Relaxed structures: amorphous Si72N28 at 2.273 g/cm³

A learned potential made each cell by melting and quenching, and DFT then relaxed it at 0 K.

A cell of the glass, at a fixed density (28 N and 72 Si atoms), relaxed in r2SCAN+rVV10:
100
Lattice="12.0823 0 0 0 12.0823 0 0 0 12.0823" pbc="T T T"
N 7.302 5.958 0.07
Si 8.735 1.116 0.195
N 10.486 1.222 0.271
Si 9.861 4.456 0.341
N 6.051 8.618 0.276
N 11.4 9.215 0.561
Si 0.269 10.69 0.575
Si 6.064 4.971 0.782
Si 3.225 4.398 0.882
N 1.916 10.178 0.933
Si 7.798 11.194 0.928
Si 0.461 3.863 0.998
Si 2.962 11.561 1.007
Si 6.893 7.305 1.082
Si 5.72 0.173 1.18
N 4.561 10.927 1.234
Si 8.211 2.927 1.51
N 6.521 3.502 1.598
Si 5.183 9.382 1.634
Si 11.344 1.197 1.808
N 0.644 2.338 1.791
N 5.686 6.308 1.827
N 3.572 3.039 1.945
N 0.194 5.255 1.94
N 2.955 5.784 1.927
N 11.866 11.639 1.998
N 8.084 8.008 2.199
N 3.87 8.425 2.317
Si 11.562 8.599 2.255
Si 2.243 9.106 2.338
N 2.64 0.445 2.428
Si 10.569 5.275 2.434
N 1.073 7.821 2.458
Si 2.204 2.088 2.59
Si 5.23 2.741 2.612
Si 4.255 6.71 2.638
N 5.594 1.052 2.695
Si 1.422 6.144 2.682
Si 7.327 9.599 2.699
Si 9.607 7.406 2.943
Si 9.657 1.992 3.309
Si 0.112 10.596 3.399
N 1.858 10.209 3.656
Si 2.876 11.615 3.98
Si 5.214 0.099 4.19
N 1.911 2.555 4.282
Si 10.734 3.83 4.333
N 1.428 5.6 4.346
Si 7.204 10.891 4.698
Si 9.064 0.243 4.836
Si 5.383 3.51 4.847
Si 1.029 3.952 4.905
Si 4.604 5.81 4.904
Si 9.618 7.301 5.351
Si 11.074 11.151 5.429
Si 2.229 1.259 5.477
Si 2.439 6.237 5.662
Si 4.612 1.526 6.049
Si 9.51 4.933 5.972
Si 7.473 3.557 6.053
Si 7.642 7.79 6.451
Si 8.503 1.477 6.729
Si 10.761 9.059 6.684
Si 5.803 6.502 6.826
Si 3.283 10.538 6.761
Si 0.287 0.552 6.853
Si 2.459 8.252 6.864
Si 6.999 9.979 6.907
Si 1.928 4.608 7.258
Si 10.562 1.853 7.931
Si 6.425 4.488 7.952
Si 10.361 4.246 8.076
Si 8.843 8.979 8.075
Si 0.586 8.925 8.171
Si 4.989 9.815 8.187
Si 6.842 0.888 8.346
Si 4.193 7.438 8.284
Si 1.545 11.198 8.308
Si 4.017 4.83 8.636
Si 0.314 5.186 8.952
Si 8.327 4.222 9.402
N 10.142 1.278 9.583
Si 5.852 11.309 9.781
Si 8.459 1.8 9.975
Si 0.806 7.349 10.034
N 0.701 1.871 10.405
Si 8.83 8.329 10.382
Si 1.615 0.336 10.465
Si 4.405 3.474 10.562
Si 0.674 3.606 10.693
Si 11.309 1.007 10.865
Si 8.612 5.881 11.011
Si 4.65 0.91 11.187
Si 11.07 8.311 11.192
N 0.215 11.633 11.208
Si 7.055 9.712 11.351
N 2.983 0.357 11.557
N 11.384 3.845 11.815
N 4.645 4.534 11.938
N 1.837 4.036 12.014

A cell of the glass, at a fixed density (28 N and 72 Si atoms), relaxed in r2SCAN+rVV10:
100
Lattice="12.0823 0 0 0 12.0823 0 0 0 12.0823" pbc="T T T"
Si 7.453 1.241 0.066
N 1.127 2.714 0.071
Si 9.47 3.249 0.092
N 7.252 5.721 0.433
Si 9 6.196 0.438
Si 11.274 10.769 0.9
Si 3.932 4.574 1.05
N 12.044 0.31 1.082
N 4.216 0.808 1.203
N 5.326 3.496 1.198
Si 6.169 6.818 1.176
Si 4.008 11.088 1.393
N 11.955 4.789 1.477
Si 1.064 3.538 1.606
Si 7.36 8.856 1.625
N 8.061 0.974 1.731
N 4.679 6.144 1.675
N 9.683 3.256 1.895
N 2.6 4.203 2.05
N 9.526 6.193 2.127
Si 2.482 8.701 2.122
Si 5.024 2.049 2.246
Si 10.476 4.741 2.447
Si 9.337 1.72 2.487
N 2.783 10.446 2.56
Si 0.004 0.887 2.72
Si 5.98 10.47 2.687
N 0.512 2.527 2.894
Si 6.831 0.644 2.959
Si 9.142 7.741 2.956
Si 10.825 9.547 2.997
Si 3.742 6.894 3.1
N 10.411 0.768 3.34
Si 0.607 8.109 3.428
Si 2.793 4.733 3.749
N 0.787 12.069 3.945
N 10.955 4.616 4.067
Si 2.263 11.124 4.079
Si 0.137 3.407 4.37
Si 4.137 2.905 4.519
Si -0.001 5.972 4.499
Si 10.278 11.416 4.474
N 1.279 4.748 4.583
Si 5.72 9.766 4.954
N 8.665 11.228 5.066
Si 7.667 0.601 5.292
Si 3.447 0.741 5.306
Si 4.18 7.935 5.252
Si 1.848 9.039 5.29
Si 8.907 7.68 5.352
Si 0.079 0.453 5.536
N 11.947 2.268 5.65
Si 7.937 9.809 5.856
Si 5.459 11.872 6.041
Si 10.975 6.926 6.319
Si 7.389 6.451 6.648
Si 4.945 3.776 6.738
Si 5.029 6.251 6.827
Si 1.922 0.201 7.119
Si 0.283 8.655 7.143
Si 8.845 1.785 7.153
Si 11.184 2.757 7.223
Si 10.66 5.1 7.845
Si 6.966 3.019 8.068
Si 7.444 10.511 8.146
Si 8.296 5.006 8.298
Si 1.708 7.22 8.354
Si 10.942 10.245 8.447
Si 5.282 11.581 8.379
Si 9.229 11.995 8.606
Si 2.96 10.683 8.696
Si 0.987 1.739 8.803
Si 3.863 3.07 8.812
Si 7.494 7.11 8.935
Si 5.087 6.851 9.179
N 2.169 2.934 9.409
Si 8.711 9.076 9.407
Si 5.474 1.531 9.535
Si 0.032 6.082 9.47
Si 3.28 8.432 9.63
Si 0.713 11.062 9.827
N 0.509 0.723 10.226
Si 4.731 4.703 10.356
N 0.567 4.914 10.713
Si 1.842 3.777 10.909
Si 9.341 0.339 11.066
Si 11.297 7.574 11.263
N 3.345 4.519 11.496
N 10.353 1.823 11.574
Si 0.611 9.535 11.625
Si 8.82 9.348 11.737
Si 5.286 0.465 11.791
Si 0.016 1.414 11.765
N 9.909 4.89 11.791
N 7.792 2.977 11.872
N 9.611 7.748 11.887
Si 2.952 9.335 11.941
Si 11.625 5.425 12
N 9.791 10.889 11.99
Si 6.494 4.095 12.061

A cell of the glass, at a fixed density (28 N and 72 Si atoms), relaxed in r2SCAN+rVV10:
100
Lattice="12.0823 0 0 0 12.0823 0 0 0 12.0823" pbc="T T T"
Si 7.752 8.109 0.129
Si 7.955 0.389 0.412
Si 10.535 4.963 0.433
Si 5.678 7.006 0.796
Si 11.195 9.205 0.992
Si 2.021 1.81 1.261
Si 11.831 1.158 1.387
Si 0.612 5.586 1.746
Si 1.127 7.983 1.933
Si 3.758 8.439 1.928
Si 4.856 3.477 1.984
Si 9.262 7.984 1.983
N 7.726 0.494 2.191
Si 8.983 5.5 2.279
Si 2.327 3.856 2.37
Si 6.467 5.396 2.425
Si 11.297 11.204 2.379
N 5.142 1.827 2.655
Si 3.588 0.982 2.932
Si 3.55 10.689 2.968
Si 9.264 0.204 3.076
Si 10.586 2.142 3.113
Si 6.626 1.241 3.385
N 0.662 8.59 3.555
Si 12.013 5.62 3.999
Si 9.96 4.168 4.12
Si 4.465 8.088 4.196
Si 9.217 8.725 4.251
Si 1.855 9.617 4.345
Si 1.905 2.734 4.539
N 3.16 1.463 4.602
Si 6 6.262 4.592
Si 11.445 7.821 4.563
N 6.289 0.073 4.687
N 5.754 9.227 4.728
Si 5.129 10.83 4.737
Si 11.795 11.499 4.762
Si 7.813 2.949 4.918
Si 11.88 1.751 5.01
N 2.993 8.51 5.05
Si 9.544 10.948 4.992
Si 7.089 8.233 5.33
N 0.978 10.562 5.547
Si 1.598 5.453 5.812
N 2.055 3.804 5.906
Si 3.803 0.958 6.164
N 8.045 1.706 6.161
N 4.242 11.32 6.206
Si 6.697 0.635 6.326
Si 6.718 4.766 6.251
Si 10.66 3.292 6.453
N 2.96 6.274 6.595
Si 2.812 7.988 6.66
N 5.311 1.62 6.779
N 0.35 5.924 6.941
Si 11.986 7.579 6.872
N 2.62 1.503 7.334
N 1.295 8.52 7.276
Si 1.04 10.222 7.288
Si 9.071 11.202 7.294
Si 2.399 3.217 7.49
N 7.331 11.532 7.495
Si 9.051 2.031 7.589
Si 5.524 3.182 7.561
N 4.037 8.775 7.567
Si 3.955 10.469 7.7
Si 7.118 8.218 7.771
N 3.954 3.88 7.927
N 9.881 0.537 8.003
Si 11.774 4.704 7.97
Si 3.888 5.633 7.951
Si 7.97 5.994 7.969
N 10.766 7.888 8.078
N 2.351 10.976 8.143
N 11.719 10.629 8.189
Si 5.011 7.647 8.523
N 1.097 3.734 8.551
Si 10.387 9.513 8.577
Si 2.151 0.509 8.67
Si 10.151 6.366 8.791
Si 6.829 10.45 8.793
Si 11.264 0.059 8.977
N 5.099 10.96 8.975
N 0.589 1.039 9.157
Si 7.338 2.858 9.19
Si 0.712 2.677 9.912
Si 4.845 0.212 10.006
N 3.262 0.802 10.023
Si 3.501 6.67 10.037
Si 7.418 5.067 10.063
N 10.689 11.796 10.586
Si 10.63 3.214 10.748
Si 10.176 10.124 10.902
Si 5.279 5.514 11.018
Si 9.193 6.365 11.034
Si 6.415 1.643 11.059
Si 2.776 2.173 11.126
Si 7.837 10.319 11.199
Si 10.272 1.035 11.697
Si 4.797 3.305 11.719

A cell of the glass, at a fixed density (28 N and 72 Si atoms), relaxed in r2SCAN+rVV10:
100
Lattice="12.0823 0 0 0 12.0823 0 0 0 12.0823" pbc="T T T"
Si 3.56 11.274 0.027
Si 2.995 4.234 0.133
N 2.079 2.72 0.176
Si 9.077 7.569 0.233
Si 9.076 10.01 0.209
N 1.719 5.377 0.291
Si 0.362 2.883 0.615
Si 11.388 10.527 0.618
Si 11.314 7.179 1.014
Si 11.234 0.809 1.066
Si 5.65 3.45 1.298
Si 5.567 7.475 1.353
N 5.343 1.738 1.467
N 4.166 4.386 1.457
Si 0.703 5.458 1.745
N 0.164 3.845 2.097
Si 7.71 4.517 2.132
Si 7.758 6.877 2.068
Si 7.769 10.547 2.19
Si 3.979 10.91 2.442
Si 4.262 5.853 2.471
Si 11.676 8.983 2.461
Si 5.722 9.395 2.616
Si 5.135 0.828 2.966
Si 8.847 8.727 3.17
Si 2.135 6.194 3.413
Si 11.324 3.423 3.55
Si 10.838 1.134 3.571
Si 7.282 0.239 3.744
N 10.439 9.087 3.753
Si 1.388 8.429 3.97
Si 9.086 4.15 4.055
Si 2.853 10.171 4.456
Si 8.799 1.805 4.676
Si 5.193 5.53 4.684
Si 4.092 1.47 5.013
Si 5.947 8.956 4.997
N 8.868 5.496 5.274
Si 2.229 4.751 5.403
Si 10.986 9.13 5.44
N 0.446 8.317 5.463
Si 11.866 0.184 5.611
N 7.23 7.86 5.596
Si 2.198 0.014 5.696
Si 0.026 3.995 5.735
Si 7.234 6.078 5.68
Si 6.786 11.045 5.657
Si 4.333 3.705 5.772
N 11.643 5.708 6.064
N 9.906 8.044 6.235
N 10.934 10.787 6.154
Si 10.054 6.256 6.34
Si 4.027 8.922 6.266
N 8.214 10.347 6.442
N 2.213 6.167 6.458
Si 0.704 6.957 6.542
Si 8.326 8.657 6.641
Si 3.858 6.632 6.677
Si 5.258 0.432 6.831
Si 8.974 1.532 7.094
Si 9.509 11.276 7.144
Si 11.367 2.041 7.206
N 7.052 5.593 7.391
Si 5.563 4.649 7.738
Si 3.108 0.073 7.898
N 9.83 6.048 8.092
N 0.383 7.464 8.148
N 4.412 5.902 8.232
Si 6.626 1.73 8.334
N 8.154 8.184 8.322
Si 3.423 9.854 8.383
Si 8.149 6.375 8.562
N 9.517 10.674 8.843
N 5.832 3.328 8.871
Si 11.161 6.696 9.057
Si 1.621 8.325 9.136
Si 9.325 9.035 9.224
Si 0.131 1.868 9.628
Si 3.901 6.192 9.897
N 10.615 8.206 9.907
N 2.351 6.963 10.035
Si 6.55 0.006 10.199
Si 9.251 3.23 10.229
N 11.899 5.566 10.189
Si 4.887 10.056 10.337
Si 8.847 11.471 10.318
Si 5.045 3.361 10.433
Si 11.43 3.897 10.661
N 3.83 4.61 10.68
Si 7.586 6.438 10.839
Si 12.037 8.995 10.816
N 4.204 1.922 10.874
Si 10.183 1.227 11.008
Si 5.508 7.666 11.035
Si 2.509 1.442 11.122
Si 1.13 6.338 11.088
N 6.212 3.502 11.717
Si 7.811 4.245 11.767
N 0.392 7.687 11.873
Si 5.155 0.905 11.976

A cell of the glass, at a fixed density (28 N and 72 Si atoms), relaxed in r2SCAN+rVV10:
100
Lattice="12.0823 0 0 0 12.0823 0 0 0 12.0823" pbc="T T T"
N 2.947 6.36 0.346
N 1.462 0.417 0.367
Si 4.993 0.756 0.416
Si 7.441 3.101 0.427
Si 0.49 4.484 0.403
Si 6.19 5.462 0.463
Si 4.369 7.295 0.623
Si 8.009 6.899 0.742
N 10.269 0.312 0.791
N 9.597 6.079 0.767
Si 2.811 1.393 0.878
Si 2.773 4.74 1.029
N 9.106 3.157 1.137
N 9.244 9.842 1.223
Si 5.901 10.685 1.241
N 11.998 10.237 1.31
N 2.648 10.2 1.424
Si 1.272 11.275 1.639
Si 10.478 10.913 1.727
Si 9.661 1.608 1.812
N 11.573 4.298 1.832
Si 9.85 4.65 1.8
N 7.495 7.908 2.088
Si 7.808 9.615 2.109
Si 6.675 1.489 2.186
N 4.543 8.113 2.155
Si 3.965 9.758 2.476
N 8.251 0.838 2.582
Si 1.928 1.765 2.967
N 10.879 1.924 3.042
Si 5.638 5.357 2.997
Si 6.019 7.661 3.026
N 1.041 0.161 3.09
Si 12.074 3.215 3.115
N 10.358 11.36 3.383
Si 3.388 4.948 3.463
N 7.882 10.223 3.746
Si 11.546 0.471 3.78
Si 8.706 11.74 3.828
Si 9.051 5.004 4.26
Si 5.797 2.063 4.42
Si 3.423 2.67 4.538
Si 6.512 9.433 4.549
Si 6.811 4.218 4.647
Si 3.174 9.604 4.918
Si 3.145 7.004 5.182
N 8.545 0.425 5.362
Si 0.276 4.145 5.41
N 11.492 0.775 5.462
Si 6.889 0.58 6.045
Si 10.091 3.78 6.008
Si 5.155 10.736 6.026
Si 9.897 1.328 6.094
Si 1.088 6.288 6.153
Si 1.2 10.073 6.282
Si 2.023 2.892 6.509
Si 5.806 4.72 6.817
Si 11.939 8.186 6.813
Si 6.229 8.805 6.795
Si 0.292 0.232 6.896
Si 4.822 6.906 6.925
Si 9.63 7.413 6.904
N 1.324 1.552 7.507
Si 3.689 4.047 7.816
Si 9.435 5.217 7.822
Si 10.353 0.393 8.158
Si 8.11 8.814 8.157
Si 4.651 0.513 8.441
Si 6.996 0.665 8.531
Si 0.794 6.518 8.499
Si 7.288 4.577 8.697
Si 3.717 6.125 8.943
Si 8.677 10.98 8.986
Si 1.479 1.813 9.291
Si 3.737 2.447 9.494
Si 11.03 5.411 9.523
N 2.142 6.604 9.66
Si 7.809 2.508 9.934
Si 10.131 1.872 9.976
Si 5.884 5.945 10.131
Si 7 8.073 10.144
Si 11.938 3.339 10.37
Si 4.343 11.512 10.4
N 9.16 10.746 10.69
N 2.715 10.912 10.676
N 11.895 11.031 10.827
Si 1.303 11.963 10.795
Si 5.514 9.655 11.154
Si 10.39 11.982 11.188
Si 1.706 6.955 11.36
N 8.147 7.997 11.465
N 10.749 8.433 11.478
N 1.4 8.645 11.535
Si 10.743 6.675 11.588
N 4.143 8.614 11.577
Si 9.252 9.292 11.647
Si 4.027 3.022 11.835
Si 12.04 9.517 11.767
Si 2.771 9.616 11.827
N 0.285 6.151 11.945

A cell of the glass, at a fixed density (28 N and 72 Si atoms), relaxed in r2SCAN+rVV10:
100
Lattice="12.0823 0 0 0 12.0823 0 0 0 12.0823" pbc="T T T"
Si 7.523 2.161 0.087
N 0.244 3.599 0.411
Si 5.086 8.851 0.509
N 11.265 8.781 0.612
Si 0.52 7.658 0.832
N 10.055 11.345 0.814
Si 10.092 0.992 0.894
Si 5.804 6.129 0.914
N 4.104 2.193 0.956
Si 8.195 5.963 1.02
Si 8.893 3.712 1.192
Si 5.574 3.052 1.412
N 1.466 1.356 1.53
N 4.969 4.757 1.573
N 0.622 6.127 1.699
N 5.129 7.533 1.698
Si 10.941 10.142 1.688
Si 0.661 4.416 1.85
Si 1.827 10.029 1.936
Si 5.876 10.602 1.876
Si 2.792 2.252 2.123
N 1.256 8.432 2.232
N 0.339 10.96 2.172
N 2.288 3.934 2.264
N 10.899 1.322 2.434
Si 0.367 0.551 2.613
Si 3.599 4.951 2.735
N 8.893 3.236 2.945
Si 9.284 6.892 2.91
N 6.083 2.626 3.13
N 11.542 4.123 3.102
N 3.047 6.536 3.148
Si 1.377 6.934 3.056
Si 3.864 10.07 3.154
Si 4.373 7.679 3.257
Si 9.45 9.248 3.292
Si 10.516 2.734 3.391
N 3.404 1.73 3.658
Si 7.168 10.017 3.901
Si 7.469 3.312 3.968
Si 10.967 5.528 3.984
Si 4.708 2.691 4.22
N 4.254 4.36 4.214
N 0.856 0.805 4.25
N 0.327 6.544 4.443
N 5.331 7.051 4.629
N 6.997 4.912 4.652
Si 8.379 5.969 4.84
Si 2.501 0.841 4.889
N 10.669 2.371 5.1
Si 5.341 5.346 5.124
N 9.77 4.949 5.25
Si 10.729 9.401 5.205
Si 6.524 8.141 5.343
Si 3.712 10.922 5.3
N 7.916 2.558 5.512
Si 11.944 1.314 5.629
Si 6.178 11.458 5.72
Si 0.201 7.682 5.789
N 5.05 2.361 5.868
N 8.046 7.356 5.88
Si 9.483 3.307 6.01
Si 6.608 1.672 6.319
Si 2.208 9.316 6.522
Si 10.984 11.337 6.488
Si 9.29 8.401 6.726
N 4.734 4.917 6.788
Si 1.876 1.914 6.919
Si 4.035 3.26 7.015
Si 6.01 8.534 7.6
Si 10.91 7.171 7.871
Si 0.637 10.48 7.926
Si 6.761 10.701 7.905
Si 9.152 10.788 7.885
Si 3.75 8.466 8.033
Si 9.539 3.57 8.437
Si 4.958 5.381 8.475
Si 6.355 1.736 8.747
Si 1.647 0.346 8.826
Si 6.85 6.762 8.932
Si 9.143 5.84 9.003
Si 4.601 3.174 9.38
Si 11.886 8.743 9.394
Si 11.627 3.496 9.496
Si 9.714 0.083 9.809
Si 8.349 2.06 9.832
Si 3.535 7.006 9.78
Si 5.716 11.799 9.791
Si 11.906 1.226 10.137
Si 3.406 11.844 10.409
Si 1.634 8.041 10.827
Si 5.617 7.233 10.899
Si 10.286 8.659 11.224
Si 9.691 6.296 11.27
Si 3.422 2.003 11.386
Si 9.034 10.782 11.568
Si 10.838 4.07 11.675
Si 2.887 9.875 11.836
Si 1.047 2.101 12.025
Si 6.873 11.819 12.027
